Relaxed point defects in ZnS (P63mc)

Each is one defect in a periodic cell, named by the atoms that it adds and removes. Nearby atoms may have rearranged, and its site needn't be the most stable one. Unless it was free, the lattice is the bulk crystal's, which may come from another functional.

One interstitial Hg atom (HgS28Zn28, charge +2), relaxed in r2SCAN:
57
Lattice="-7.6173 -6.5968 0 -9.5216 3.2984 0 0 0 -12.4649" pbc="T T T"
S -13.367 -3.316 -10.15
S -9.659 -3.27 -10.172
S -5.724 -3.317 -10.157
S -7.614 -0.142 -10.183
S -0.018 -0.006 -10.167
S -11.34 0.078 -10.181
S -3.822 -0.01 -10.138
Zn -7.809 -4.304 -9.484
Zn -13.158 -1.006 -9.487
Zn -7.65 1.974 -9.483
Zn -11.484 -4.441 -9.336
Zn -9.536 -1.109 -9.336
Zn -5.679 -1.123 -9.345
Zn -1.928 -1.059 -9.334
Hg -15.252 -2.212 -8.254
S -11.453 -4.423 -7.018
S -7.685 -4.353 -6.973
S -13.294 -1.073 -6.979
S -9.528 -1.11 -7.018
S -5.708 -1.094 -7.028
S -1.942 -1.094 -7.015
S -7.648 2.126 -6.967
Zn -9.674 -3.253 -6.155
Zn -7.62 -0.151 -6.162
Zn -3.828 -0.005 -6.188
Zn -11.329 0.069 -6.17
Zn -13.286 -3.363 -6.125
Zn -5.718 -3.212 -6.122
Zn -0.108 -0.033 -6.133
S -13.35 -3.311 -3.854
S -9.533 -3.307 -3.875
S -11.437 -0.002 -3.886
S -7.637 -0.004 -3.879
S -3.817 -0.002 -3.887
S -0.016 -0.001 -3.864
S -5.721 -3.307 -3.85
Zn -9.548 -5.509 -3.093
Zn -15.252 -2.207 -3.094
Zn -11.441 -2.203 -3.109
Zn -7.634 -2.207 -3.101
Zn -3.814 -2.193 -3.1
Zn -9.536 1.093 -3.1
Zn -5.722 1.077 -3.101
S -9.552 -5.508 -0.766
S -15.249 -2.207 -0.767
S -11.451 -2.195 -0.791
S -7.647 -2.228 -0.779
S -3.821 -2.201 -0.772
S -9.515 1.087 -0.778
S -5.727 1.094 -0.775
Zn -13.343 -3.303 -0.058
Zn -9.561 -3.306 -0.051
Zn -5.725 -3.305 -0.065
Zn -11.429 0.006 -0.064
Zn -7.619 -0.028 -0.061
Zn -0.02 -0.006 -0.069
Zn -3.833 -0.003 -0.009

One interstitial Hg atom (HgS28Zn28), loosely relaxed in r2SCAN:
57
Lattice="-7.6173 -6.5968 0 -9.5216 3.2984 0 0 0 -12.4649" pbc="T T T"
S -13.294 -3.352 -10.262
S -5.705 -3.23 -10.259
S -0.062 -0.023 -10.27
S -9.556 -3.271 -10.177
S -11.389 0.023 -10.184
S -7.627 -0.05 -10.189
S -3.805 0.004 -10.181
Zn -11.429 -4.404 -9.403
Zn -7.692 -4.347 -9.413
Zn -13.257 -1.066 -9.446
Zn -5.696 -1.088 -9.408
Zn -1.911 -1.086 -9.399
Zn -7.64 2.097 -9.41
Zn -9.528 -1.093 -9.347
Hg -15.239 -2.21 -8.129
S -11.488 -4.402 -7.069
S -5.65 -1.156 -7.075
S -1.877 -1.024 -7.064
S -9.531 -1.08 -7.024
S -7.837 -4.23 -6.901
S -13.109 -0.982 -6.92
S -7.623 1.926 -6.896
Zn -3.805 0.009 -6.277
Zn -7.613 -6.564 -6.241
Zn -13.346 -3.323 -6.225
Zn -5.684 -3.307 -6.226
Zn -9.735 -3.208 -6.163
Zn -7.564 -0.233 -6.167
Zn -11.281 0.153 -6.169
S -3.798 0.009 -3.953
S -7.61 -6.586 -3.923
S -13.337 -3.3 -3.906
S -9.572 -3.278 -3.867
S -5.704 -3.307 -3.905
S -7.605 -0.05 -3.868
S -11.388 0.041 -3.873
Zn -9.529 -5.496 -3.162
Zn -3.801 -2.181 -3.164
Zn -5.704 1.083 -3.162
Zn -15.236 -2.201 -3.138
Zn -11.456 -2.166 -3.124
Zn -7.628 -2.244 -3.124
Zn -9.48 1.111 -3.132
S -9.55 -5.487 -0.835
S -15.239 -2.195 -0.818
S -11.433 -2.183 -0.813
S -7.64 -2.22 -0.81
S -3.789 -2.19 -0.837
S -9.503 1.09 -0.811
S -5.713 1.083 -0.836
Zn -13.326 -3.312 -0.095
Zn -5.699 -3.277 -0.092
Zn -11.417 0.013 -0.052
Zn -7.607 -0.019 -0.056
Zn -0.027 0.005 -0.1
Zn -9.542 -3.299 -0.045
Zn -3.813 -0.001 -0.044

One interstitial Hg atom (HgS28Zn28, charge +1, atomic moments summing to 0.7 μB), loosely relaxed in r2SCAN:
57
Lattice="-7.6173 -6.5968 0 -9.5216 3.2984 0 0 0 -12.4649" pbc="T T T"
S -13.329 -3.338 -10.196
S -9.609 -3.274 -10.169
S -5.716 -3.266 -10.196
S -7.626 -0.101 -10.175
S -11.373 0.046 -10.171
S -0.06 -0.023 -10.215
S -3.822 0 -10.141
Zn -7.748 -4.327 -9.461
Zn -13.214 -1.042 -9.455
Zn -7.653 2.039 -9.465
Zn -11.458 -4.419 -9.356
Zn -5.693 -1.105 -9.353
Zn -1.933 -1.077 -9.354
Zn -9.539 -1.106 -9.332
Hg -15.259 -2.217 -8.181
S -11.482 -4.417 -7.028
S -9.532 -1.106 -7.008
S -5.695 -1.125 -7.029
S -1.92 -1.072 -7.023
S -7.765 -4.298 -6.923
S -13.21 -1.035 -6.934
S -7.649 2.025 -6.927
Zn -13.33 -3.349 -6.159
Zn -5.706 -3.259 -6.153
Zn -3.826 -0.004 -6.215
Zn -0.065 -0.012 -6.164
Zn -11.316 0.093 -6.155
Zn -9.706 -3.246 -6.146
Zn -7.603 -0.179 -6.144
S -13.356 -3.314 -3.866
S -9.559 -3.301 -3.857
S -5.718 -3.31 -3.859
S -11.425 0.016 -3.863
S -7.63 -0.032 -3.854
S -3.818 -0.001 -3.903
S -0.016 0 -3.873
Zn -9.55 -5.508 -3.106
Zn -15.254 -2.208 -3.095
Zn -11.458 -2.192 -3.114
Zn -7.639 -2.231 -3.097
Zn -3.814 -2.189 -3.106
Zn -9.519 1.095 -3.1
Zn -5.724 1.074 -3.109
S -9.558 -5.503 -0.782
S -15.245 -2.207 -0.774
S -11.452 -2.194 -0.8
S -7.649 -2.231 -0.782
S -3.814 -2.199 -0.782
S -9.519 1.083 -0.782
S -5.728 1.082 -0.786
Zn -13.335 -3.315 -0.059
Zn -5.72 -3.298 -0.06
Zn -7.623 -0.031 -0.051
Zn -0.028 -0.006 -0.075
Zn -9.562 -3.304 -0.045
Zn -11.431 0.002 -0.049
Zn -3.831 -0.003 -0.005
